Relaxed structures from a DFT study of an O vacancy near the interface of amorphous HfO2 on amorphous InGa3Zn2O8

They can include metastable forms and reference structures, such as a clean host or a free molecule. Learned potentials proposed many of the starting structures, and made any amorphous part.

A reaction's end (Ga30H2Hf40In10O159Zn20), relaxed in r2SCAN:
261
Lattice="11 0 0 0 11 0 0 0 25.96" pbc="T T T"
O 6.235 8.41 0.027
Ga 0.861 4.835 0.176
O 0.627 1.326 0.404
Ga 1.796 9.363 0.559
O 4.277 10.983 0.667
O 4.504 5.73 0.751
O 10.265 5.831 0.94
O 0.457 8.11 0.855
O 3.422 8.448 0.918
Zn 4.774 1.879 0.986
In 9.748 2.435 1.103
O 7.703 9.96 1.308
Zn 7.29 0.847 1.699
O 1.818 5.515 1.661
O 7.17 5.849 1.7
Zn 7.068 7.964 1.774
In 9.793 9.796 1.809
O 1.061 10.374 1.959
Ga 1.413 1.294 2.142
O 6.218 2.619 2.142
Zn 5.695 4.568 2.067
Ga 4.496 9.766 2.091
O 3.164 2.029 2.182
Ga 0.501 6.778 2.261
O 9.003 7.773 2.337
O 0.597 3.039 2.386
O 9.343 0.849 2.466
Ga 8.884 5.618 2.523
In 3.461 6.759 2.464
O 8.906 3.728 2.558
Zn 2.621 3.842 2.699
O 5.225 8.073 2.859
O 5.774 0.054 2.972
O 1.709 7.849 3.156
O 4.229 4.895 3.382
O 3.357 10.16 3.497
Zn 7.55 2.869 3.615
O 10.581 5.81 3.555
Zn 4.066 1.01 3.703
Ga 1.514 9.657 3.735
Ga 0.148 4.079 3.878
O 10.304 9.636 3.977
O 1.173 0.766 4.073
O 8.166 6.051 4.286
In 10.081 0.791 4.494
In 9.051 7.952 4.486
Ga 6.745 10.651 4.46
O 1.88 4.277 4.569
Ga 5.439 7.883 4.712
O 7.092 8.888 4.702
O 8.014 0.981 4.923
O 3.466 6.901 4.878
O 10.23 2.969 5.024
O 6.611 3.554 5.101
O 3.684 2 5.249
Ga 3.452 5.051 5.162
Ga 7.206 5.193 5.545
O 1.616 9.321 5.595
O 5.883 6.436 5.718
O 5.856 0.256 5.959
In 1.902 1.286 6.004
Ga 2.752 8.026 6.125
Zn 5.059 2.918 6.161
O 4.566 8.7 6.342
O 10.808 0.34 6.55
O 9.731 7.912 6.45
Ga 7.437 1.134 6.744
Zn 0.005 9.332 6.671
Ga 10.428 3.416 6.789
O 4.064 4.538 6.841
Ga 4.728 10.396 7.097
O 1.042 2.678 7.306
O 7.93 5.203 7.267
O 10.523 5.161 7.287
O 3.025 0.05 7.376
Zn 5.652 7.241 7.412
O 6.298 2.34 7.568
O 9.072 2.332 7.553
Ga 9.111 6.63 7.613
O 2.028 7.432 7.707
O 8.294 10.774 7.755
Ga 9.908 0.648 8.185
O 7.405 7.659 8.213
Zn 0.926 5.885 8.263
O 5.761 10.421 8.605
In 7.685 3.626 8.665
O 0.388 9.823 8.65
Ga 4.199 4.686 8.771
Ga 7.439 9.436 8.82
O 4.54 6.673 8.883
Ga 2.183 10.364 8.871
Zn 1.752 2.684 9.013
O 3.751 2.896 9.149
Zn 5.442 1.578 9.17
O 10.201 6.916 9.204
Ga 2.844 7.408 9.443
O 3.445 9.198 9.537
O 6.004 4.64 9.578
O 2.361 5.483 9.594
O 1.93 0.798 9.95
O 9.9 1.024 10.013
Ga 10.717 8.695 10
O 7.16 2.085 10.08
O 8.946 9.357 10.096
In 6.319 6.653 10.191
O 8.863 4.187 10.432
O 6.416 8.847 10.445
O 1.336 7.844 10.609
Ga 4.862 9.924 10.61
Ga 9.551 5.893 10.673
O 4.815 0.744 10.762
O 1.128 3.172 10.758
Ga 8.308 0.987 11
Zn 0.471 0.457 11.113
In 3.283 2.026 11.204
O 8.149 6.891 11.182
Ga 1.841 4.835 11.397
Zn 7.21 3.509 11.535
Ga 7.933 8.861 11.633
O 3.53 4.049 11.705
O 10.967 5.349 11.699
O 5.048 6.698 11.851
O 0.075 9.602 11.859
In 10.266 3.186 12.039
O 7.668 10.734 12.176
O 4.503 9.402 12.322
O 8.357 2.154 12.493
Ga 1.143 8.056 12.502
Ga 4.718 5.087 12.55
O 10.959 1.307 12.781
O 2.104 6.329 12.835
O 2.776 0.961 12.911
O 6.26 4.195 12.969
Zn 5.65 8.09 13.146
O 1.257 3.719 13.343
O 7.543 8.338 13.32
O 10.584 7.407 13.466
Zn 10.404 10.457 13.451
Zn 3.481 10.261 13.583
O 9.707 4.251 13.873
Hf 0.284 5.521 13.886
O 2.138 8.646 14.03
Hf 7.403 0.79 14.07
Hf 1.518 1.92 14.118
O 4.311 5.25 14.409
Zn 8.916 7.641 14.422
O 5.737 2.06 14.664
Hf 3.19 6.941 14.73
O 8.951 10.679 14.695
O 4.938 7.953 14.933
Hf 5.816 4.056 15.043
O 0.603 10.908 15.031
O 6.16 10.629 15.259
O 8.447 2.121 15.352
O 1.602 5.77 15.424
O 2.972 2.438 15.486
H 10.156 5.883 15.489
O 3.379 10.608 15.48
O 7.427 5.041 15.626
O 0.273 2.31 15.727
Hf 9.194 3.982 15.854
Hf 9.945 0.828 16.106
Hf 4.614 1.05 16.081
O 7.99 7.874 16.066
Hf 1.648 9.512 16.106
Hf 6.192 8.839 16.416
O 0.091 8.201 16.535
O 2.796 7.753 16.588
O 5.434 3.881 17.008
Hf 1.814 3.039 17.138
O 10.942 4.228 17.058
Hf 0.633 6.314 17.193
H 9.774 6.539 17.259
O 5.511 7.133 17.509
O 10.096 10.349 17.473
O 5.941 1.161 17.595
Hf 9.214 8.377 17.679
O 8.472 4.237 17.765
O 9.529 1.822 17.867
O 3.493 1.895 17.864
Hf 6.895 5.592 17.855
O 4.961 9.645 17.941
O 7.502 9.61 17.88
O 2.14 10.17 17.854
O 2.201 4.8 18.051
Hf 3.73 8.018 18.432
O 1.036 1.84 18.538
Hf 5.276 2.799 18.803
O 8.155 6.837 18.804
Hf 10.1 3.627 18.948
O 1.658 7.46 18.933
O 10.824 5.671 19.067
Hf 10.037 0.372 19.231
Hf 6.399 10.858 19.172
Hf 2.667 0.515 19.289
O 6.096 4.701 19.444
O 10.183 8.368 19.497
O 3.861 6.419 19.684
O 6.914 2.052 19.788
O 4.617 0.9 19.959
Hf 1.793 5.557 19.957
O 3.228 9.376 20.068
O 0.758 10.772 20.141
O 8.343 10.758 20.094
O 8.893 4.484 20.324
O 9.869 2.033 20.445
O 4.179 3.415 20.439
O 0.788 3.829 20.399
Hf 9.463 6.481 20.482
Hf 0.991 8.751 20.494
O 6.118 9.71 20.902
O 2.366 1.539 21.139
Hf 4.75 5.297 21.201
Hf 7.581 3.232 21.267
O 0.428 6.802 21.301
O 8.077 7.688 21.37
Hf 0.556 2.199 21.54
O 2.679 5.593 21.779
Hf 8.067 9.627 21.806
Hf 4.359 9.026 21.861
O 10.256 9.467 21.906
Hf 4.205 1.984 22
O 6.647 4.895 21.997
O 5.285 7.163 22.023
O 2.279 8.449 22.155
O 6.218 2.12 22.504
O 9.14 5.729 22.537
O 4.25 10.94 22.523
O 8.702 2.764 22.902
O 4.245 3.947 22.91
Hf 7.221 6.683 22.974
O 0.495 3.411 23.131
Hf 1.63 6.77 23.086
O 0.431 0.893 23.251
O 7.101 8.735 23.469
O 8.648 10.744 23.482
Hf 10.637 10.124 23.724
Hf 9.694 4.302 23.818
O 3.177 1.693 24.015
O 0.331 8.199 23.98
O 4.243 8.899 24.018
Hf 7.103 2.204 24.403
O 3.082 6.337 24.434
O 0.294 5.773 24.502
O 5.773 5.954 24.478
Hf 3.932 10.841 24.561
O 6.075 0.314 24.709
Hf 1.282 2.138 24.682
Hf 4.134 4.468 24.79
O 8.39 6.739 24.785
O 8.03 3.97 24.984
O 1.927 10.307 24.969
Hf 7.48 9.929 25.139
O 5.43 3.004 25.41
Hf 10.172 7.342 25.391
Hf 4.608 7.443 25.368
O 10.67 3.479 25.52
O 2.327 3.795 25.482
O 9.587 9.419 25.491
Zn 7.217 5.492 25.799
O 8.213 1.328 25.892

A reaction's end (Ga30H2Hf40In10O159Zn20), relaxed in r2SCAN:
261
Lattice="11 0 0 0 11 0 0 0 25.96" pbc="T T T"
Ga 0.857 4.824 0.225
O 0.626 1.323 0.366
Ga 1.823 9.335 0.551
O 4.289 10.985 0.636
O 4.527 5.72 0.706
O 0.596 7.985 0.767
O 3.471 8.454 0.9
Zn 4.777 1.883 0.996
O 10.268 5.805 0.951
In 9.72 2.444 1.089
O 7.684 9.975 1.304
Zn 7.282 0.862 1.721
O 1.844 5.506 1.682
O 7.18 5.87 1.7
Zn 7.091 7.976 1.789
In 9.778 9.837 1.828
O 1.021 10.35 1.904
Ga 1.397 1.298 2.119
O 3.154 2.03 2.149
O 6.237 2.61 2.122
Zn 5.752 4.561 2.139
Ga 4.509 9.775 2.088
O 0.585 3.057 2.345
Ga 0.515 6.774 2.271
O 9.065 7.798 2.28
O 9.322 0.873 2.456
O 8.873 3.721 2.534
Ga 8.894 5.599 2.526
In 3.472 6.772 2.477
Zn 2.656 3.837 2.704
O 5.244 8.081 2.838
O 5.761 0.055 2.976
O 1.705 7.869 3.147
O 4.255 4.913 3.367
O 3.326 10.172 3.445
Zn 7.582 2.819 3.648
O 10.585 5.804 3.555
Zn 4.054 1.007 3.688
Ga 1.487 9.675 3.718
Ga 0.179 4.077 3.875
O 1.166 0.773 4.018
O 10.319 9.656 3.97
O 8.155 6.081 4.253
In 10.082 0.81 4.506
O 1.912 4.284 4.545
In 9.08 7.959 4.47
Ga 6.748 10.668 4.467
Ga 5.472 7.904 4.7
O 7.122 8.902 4.659
O 8.008 1.02 4.912
O 3.467 6.912 4.86
O 10.23 2.983 5.008
O 6.586 3.586 5.057
O 3.693 1.996 5.227
Ga 3.481 5.062 5.162
Ga 7.207 5.209 5.524
O 1.629 9.366 5.586
O 5.883 6.452 5.71
O 5.89 0.248 5.991
In 1.911 1.26 5.978
Zn 5.08 2.896 6.143
Ga 2.775 8.067 6.098
O 4.589 8.722 6.331
O 9.742 7.931 6.442
O 10.825 0.36 6.551
Zn 0.008 9.357 6.67
Ga 7.463 1.139 6.765
Ga 10.451 3.421 6.781
O 4.084 4.519 6.838
Ga 4.751 10.404 7.129
O 10.513 5.184 7.242
O 1.094 2.718 7.257
O 7.905 5.229 7.257
O 3.049 0.074 7.395
Zn 5.684 7.272 7.405
O 6.307 2.345 7.577
O 9.1 2.347 7.57
Ga 9.108 6.641 7.592
O 2.053 7.484 7.696
O 8.319 10.796 7.803
Zn 0.969 5.915 8.115
Ga 9.938 0.673 8.217
O 7.414 7.682 8.258
In 7.685 3.637 8.646
Ga 4.255 4.681 8.739
O 0.374 9.851 8.683
O 5.764 10.441 8.664
Zn 1.866 2.587 8.929
O 4.574 6.672 8.879
Ga 7.45 9.461 8.866
Ga 2.194 10.347 8.859
Zn 5.459 1.559 9.207
O 3.81 2.897 9.219
O 10.205 6.924 9.191
Ga 2.876 7.423 9.427
O 2.394 5.484 9.502
O 3.465 9.206 9.559
O 6.024 4.624 9.655
O 1.971 0.765 9.987
Ga 10.713 8.657 9.989
O 9.917 1.099 10.088
O 7.172 2.081 10.094
In 6.335 6.66 10.198
O 8.941 9.378 10.16
O 8.891 4.175 10.421
O 6.41 8.844 10.519
Ga 9.561 5.893 10.631
O 1.363 7.819 10.621
O 1.182 3.153 10.664
Ga 4.856 9.931 10.653
O 4.867 0.752 10.87
Ga 8.277 0.972 11.037
Zn 0.5 0.304 11.091
In 3.292 2.006 11.248
Ga 1.835 4.853 11.182
O 8.171 6.863 11.242
Zn 7.177 3.527 11.523
O 0.002 5.317 11.646
In 10.324 2.987 11.685
Ga 7.939 8.817 11.683
O 3.373 4.026 11.873
O 5.044 6.668 11.871
O 0.044 9.547 11.876
O 7.66 10.73 12.246
O 4.433 9.386 12.364
O 8.374 2.21 12.518
Ga 1.13 8.067 12.511
Ga 4.668 5.066 12.556
O 10.881 1.146 12.74
O 2.141 6.361 12.87
O 2.709 0.971 12.968
O 6.197 4.146 13.006
Zn 5.612 8.083 13.139
O 0.75 3.553 13.397
O 7.511 8.287 13.378
Zn 10.207 10.349 13.415
O 10.6 7.409 13.465
Zn 3.416 10.262 13.616
Hf 0.353 5.516 13.748
Hf 7.302 0.784 14.069
Hf 1.312 1.766 14.13
O 2.075 8.651 14.114
Zn 8.749 7.193 14.329
O 4.251 5.242 14.441
O 9.552 5.23 14.565
O 5.602 2.017 14.69
Hf 3.161 6.947 14.732
O 8.841 10.671 14.727
O 4.898 7.95 14.965
Hf 5.714 4.012 15.064
O 0.503 10.898 15.081
O 8.317 2.115 15.346
O 6.077 10.608 15.271
O 1.512 5.756 15.392
O 2.786 2.365 15.499
O 3.275 10.552 15.537
O 0.048 2.32 15.726
O 7.283 4.972 15.751
Hf 9.137 3.863 15.969
Hf 9.823 0.786 16.122
Hf 4.521 0.999 16.114
O 7.989 7.841 16.083
Hf 1.532 9.48 16.148
Hf 6.188 8.825 16.388
H 9.67 6.289 16.508
O 2.699 7.645 16.653
O 0.015 8.044 16.654
O 5.299 3.869 17.043
Hf 1.748 3.009 17.14
O 10.97 4.252 17.059
H 9.529 6.038 17.205
Hf 0.899 6.292 17.279
O 5.492 7.135 17.532
O 10.152 10.335 17.49
O 5.877 1.158 17.599
Hf 9.127 8.443 17.715
O 8.472 4.245 17.792
Hf 6.81 5.571 17.828
O 7.519 9.678 17.848
O 9.438 1.829 17.872
O 3.419 1.866 17.886
O 4.976 9.635 17.941
O 2.128 10.095 17.886
O 2.245 4.799 18.058
O 0.939 1.804 18.517
Hf 3.73 8.042 18.467
O 8.211 6.814 18.689
Hf 5.219 2.792 18.822
Hf 10.115 3.628 18.97
O 10.801 5.729 18.983
O 1.682 7.446 18.989
Hf 10.056 0.405 19.236
Hf 6.394 10.904 19.206
Hf 2.652 0.483 19.324
O 6.083 4.682 19.447
O 10.162 8.381 19.509
O 3.865 6.433 19.719
O 6.893 2.036 19.773
O 4.597 0.9 19.965
Hf 1.813 5.564 20.032
O 3.235 9.398 20.084
O 8.363 10.764 20.088
O 0.756 10.774 20.157
O 8.889 4.491 20.292
O 0.768 3.848 20.355
O 9.857 2.053 20.463
O 4.14 3.431 20.452
Hf 9.469 6.485 20.475
Hf 0.96 8.758 20.541
O 6.134 9.738 20.928
O 2.339 1.579 21.122
Hf 4.765 5.294 21.238
Hf 7.587 3.221 21.264
O 0.439 6.766 21.287
O 8.054 7.682 21.299
Hf 0.533 2.228 21.58
O 2.681 5.578 21.818
Hf 8.106 9.615 21.808
Hf 4.362 9.029 21.882
O 10.294 9.447 21.912
Hf 4.182 2.002 22.032
O 6.666 4.886 21.985
O 5.306 7.168 22.02
O 2.275 8.434 22.16
O 6.21 2.119 22.468
O 9.162 5.737 22.462
O 4.208 10.949 22.506
O 8.685 2.821 22.915
O 4.266 3.964 22.924
Hf 7.254 6.673 22.962
O 0.46 3.461 23.125
Hf 1.628 6.759 23.137
O 0.434 0.909 23.24
O 7.229 8.694 23.485
O 8.695 10.743 23.468
Hf 10.673 10.119 23.753
Hf 9.637 4.386 23.885
O 3.155 1.701 23.997
O 0.296 8.172 23.959
O 4.289 8.91 24.008
Hf 7.09 2.183 24.392
O 5.808 5.955 24.449
O 3.111 6.367 24.423
O 0.307 5.77 24.524
O 6.062 0.292 24.639
Hf 3.912 10.844 24.556
Hf 1.262 2.184 24.677
O 8.488 6.507 24.724
Hf 4.148 4.482 24.829
O 1.912 10.257 24.931
O 8.022 3.9 25.063
Hf 7.503 9.974 25.155
O 5.418 2.977 25.381
Hf 10.178 7.338 25.426
Hf 4.658 7.45 25.376
O 10.662 3.483 25.513
O 2.325 3.815 25.472
O 9.609 9.398 25.503
O 8.2 1.242 25.837
Zn 7.187 5.451 25.819
O 6.319 8.38 25.941

A reaction's end (Ga30H2Hf40In10O159Zn20), relaxed in r2SCAN:
261
Lattice="11 0 0 0 11 0 0 0 25.96" pbc="T T T"
O 6.311 8.359 0.001
Ga 0.889 4.82 0.194
O 0.641 1.314 0.379
Ga 1.821 9.341 0.552
O 4.53 5.72 0.743
O 4.292 10.978 0.658
O 0.539 8.041 0.818
O 3.462 8.443 0.908
Zn 4.777 1.877 0.985
O 10.283 5.814 0.95
In 9.741 2.433 1.087
O 7.696 9.953 1.316
Zn 7.286 0.846 1.706
O 1.841 5.497 1.679
O 7.188 5.851 1.704
Zn 7.085 7.958 1.786
In 9.788 9.807 1.818
O 1.045 10.353 1.937
Ga 1.407 1.287 2.126
O 6.224 2.616 2.139
Zn 5.709 4.568 2.082
Ga 4.503 9.768 2.092
O 3.163 2.019 2.177
Ga 0.513 6.763 2.267
O 9.037 7.776 2.329
O 0.593 3.03 2.375
O 9.338 0.855 2.464
Ga 8.899 5.603 2.53
In 3.471 6.761 2.459
O 8.901 3.715 2.555
Zn 2.639 3.831 2.706
O 5.232 8.076 2.859
O 5.768 0.057 2.977
O 1.711 7.85 3.155
O 4.238 4.905 3.386
O 3.345 10.159 3.48
Zn 7.551 2.864 3.628
O 10.59 5.795 3.561
Zn 4.053 1.005 3.707
Ga 1.502 9.659 3.728
Ga 0.158 4.063 3.878
O 10.297 9.645 3.978
O 1.167 0.762 4.056
O 8.168 6.057 4.283
In 10.075 0.801 4.497
In 9.05 7.957 4.484
Ga 6.739 10.663 4.469
O 1.891 4.26 4.564
Ga 5.434 7.904 4.715
O 7.093 8.899 4.693
O 8.006 0.997 4.926
O 3.451 6.909 4.886
O 10.226 2.972 5.029
O 6.591 3.572 5.092
Ga 3.447 5.062 5.165
O 3.676 1.979 5.261
Ga 7.194 5.207 5.543
O 1.604 9.338 5.589
O 5.877 6.456 5.716
O 5.852 0.262 5.967
In 1.882 1.28 6.005
Ga 2.735 8.04 6.128
Zn 5.046 2.923 6.163
O 4.548 8.72 6.335
O 10.793 0.349 6.544
O 9.712 7.927 6.453
Zn 10.995 9.341 6.674
Ga 7.439 1.142 6.759
Ga 10.412 3.423 6.8
O 4.057 4.546 6.84
Ga 4.702 10.416 7.1
O 1.029 2.679 7.301
O 7.902 5.224 7.271
O 10.493 5.172 7.292
O 2.994 0.058 7.401
Zn 5.619 7.248 7.411
O 6.288 2.349 7.566
O 9.062 2.336 7.572
Ga 9.078 6.652 7.62
O 1.981 7.478 7.708
O 8.29 10.785 7.773
Ga 9.914 0.641 8.211
O 7.364 7.685 8.224
Zn 0.876 5.921 8.275
O 5.742 10.456 8.6
In 7.652 3.641 8.669
O 0.337 9.885 8.661
Ga 4.162 4.695 8.773
Ga 7.397 9.461 8.835
O 4.496 6.696 8.877
Ga 2.149 10.387 8.906
Zn 1.723 2.683 9.015
O 3.724 2.889 9.132
Zn 5.437 1.564 9.17
O 10.152 6.957 9.206
Ga 2.799 7.432 9.445
O 5.964 4.665 9.562
O 2.324 5.506 9.574
O 3.42 9.218 9.55
O 1.91 0.805 10.013
O 9.886 1.042 10.049
Ga 10.671 8.747 10.018
O 7.138 2.101 10.089
O 8.889 9.393 10.123
In 6.277 6.677 10.178
O 8.814 4.224 10.428
O 6.353 8.873 10.465
O 1.295 7.905 10.603
O 1.031 3.197 10.713
Ga 9.502 5.933 10.688
Ga 4.801 9.929 10.668
O 4.808 0.748 10.781
Ga 8.267 0.97 10.986
Zn 0.446 0.536 11.205
In 3.295 2.047 11.195
O 8.097 6.929 11.183
Ga 1.792 4.852 11.379
Zn 7.231 3.535 11.576
O 3.506 4.085 11.62
O 10.964 5.439 11.644
Ga 7.869 8.865 11.657
O 5.034 6.723 11.858
O 0.036 9.648 11.865
In 10.206 3.22 12.004
O 7.615 10.74 12.189
O 4.404 9.431 12.378
O 8.356 2.125 12.486
Ga 4.686 5.097 12.507
Ga 1.092 8.072 12.519
O 2.077 6.395 12.811
O 10.989 1.383 12.92
O 2.797 1.076 12.98
O 6.149 4.106 12.957
O 1.297 3.843 13.177
Zn 5.576 8.119 13.175
O 7.471 8.349 13.351
O 10.554 7.463 13.523
Zn 10.343 10.438 13.472
O 9.351 4.55 13.558
Zn 3.375 10.298 13.648
Hf 0.165 5.494 13.845
Hf 7.412 0.809 14.062
Hf 1.595 2.148 14.117
O 2.096 8.662 14.075
O 4.251 5.266 14.353
Zn 8.864 7.634 14.421
O 5.792 2.042 14.72
Hf 3.131 6.936 14.678
O 8.864 10.654 14.739
Hf 5.702 4.04 15.036
H 10.961 3.987 14.986
O 4.879 7.967 14.976
O 0.395 10.582 15.092
O 8.607 2.146 15.264
O 6.099 10.614 15.259
O 1.576 5.763 15.351
O 3.111 2.598 15.493
O 3.237 10.655 15.549
O 7.312 5.055 15.556
H 10.076 5.922 15.592
Hf 9.184 4.061 15.664
O 0.61 1.937 15.893
Hf 9.974 0.774 16.117
Hf 4.63 0.999 16.101
O 8.005 7.855 16.112
Hf 1.566 9.425 16.174
Hf 6.187 8.834 16.399
O 2.713 7.63 16.63
O 10.99 7.991 16.726
O 5.437 3.902 17.034
O 0.058 4.108 17.088
Hf 1.888 2.956 17.213
Hf 0.862 6.198 17.191
O 5.526 7.144 17.523
O 10.129 10.33 17.536
O 5.975 1.166 17.605
O 8.532 4.284 17.607
Hf 9.162 8.438 17.748
Hf 6.892 5.57 17.768
O 3.524 1.806 17.882
O 9.562 1.792 17.88
O 7.506 9.648 17.882
O 4.962 9.663 17.91
O 2.134 10.058 17.928
O 2.29 4.811 18.066
Hf 3.741 8.033 18.441
O 1.082 1.778 18.659
O 8.26 6.809 18.673
Hf 5.313 2.804 18.807
Hf 10.08 3.626 18.859
O 10.791 5.736 18.924
O 1.7 7.443 18.987
Hf 6.434 10.891 19.205
Hf 10.1 0.396 19.272
Hf 2.694 0.459 19.337
O 6.116 4.72 19.402
O 10.175 8.386 19.55
O 3.901 6.443 19.709
O 6.955 2.051 19.782
O 4.658 0.898 19.99
Hf 1.825 5.572 19.988
O 3.287 9.374 20.094
O 8.385 10.76 20.109
O 8.855 4.497 20.211
O 0.794 10.751 20.212
O 0.746 3.883 20.341
O 4.203 3.413 20.425
Hf 9.493 6.458 20.439
O 9.852 2.065 20.476
Hf 0.997 8.734 20.512
O 6.161 9.702 20.922
O 2.392 1.568 21.155
Hf 4.802 5.281 21.178
Hf 7.678 3.199 21.271
O 0.451 6.755 21.283
O 8.084 7.649 21.314
Hf 0.579 2.257 21.524
O 2.711 5.564 21.785
Hf 8.124 9.591 21.807
Hf 4.398 9.004 21.869
O 10.285 9.434 21.935
Hf 4.242 1.973 21.997
O 6.691 4.856 21.972
O 5.334 7.139 22.032
O 2.306 8.414 22.157
O 9.178 5.668 22.449
O 6.265 2.099 22.485
O 4.256 10.924 22.518
O 4.289 3.932 22.9
Hf 7.268 6.637 22.939
O 8.732 2.775 22.95
O 0.5 3.442 23.124
Hf 1.657 6.744 23.096
O 0.443 0.905 23.229
O 7.221 8.672 23.487
O 8.683 10.734 23.485
Hf 10.675 10.126 23.739
Hf 9.68 4.352 23.872
O 3.192 1.685 24.016
O 0.346 8.179 23.972
O 4.296 8.889 24.019
Hf 7.125 2.174 24.397
O 3.125 6.331 24.421
O 0.335 5.765 24.518
O 5.816 5.927 24.469
Hf 3.94 10.831 24.554
O 6.085 0.284 24.683
Hf 1.29 2.149 24.662
O 8.502 6.534 24.715
Hf 4.165 4.45 24.779
O 1.935 10.274 24.951
O 8.049 3.903 25.058
Hf 7.508 9.931 25.144
O 5.444 2.975 25.398
Hf 10.204 7.33 25.397
Hf 4.657 7.424 25.363
O 10.695 3.474 25.524
O 2.352 3.794 25.474
O 9.61 9.388 25.508
Zn 7.226 5.456 25.811
O 8.223 1.261 25.881
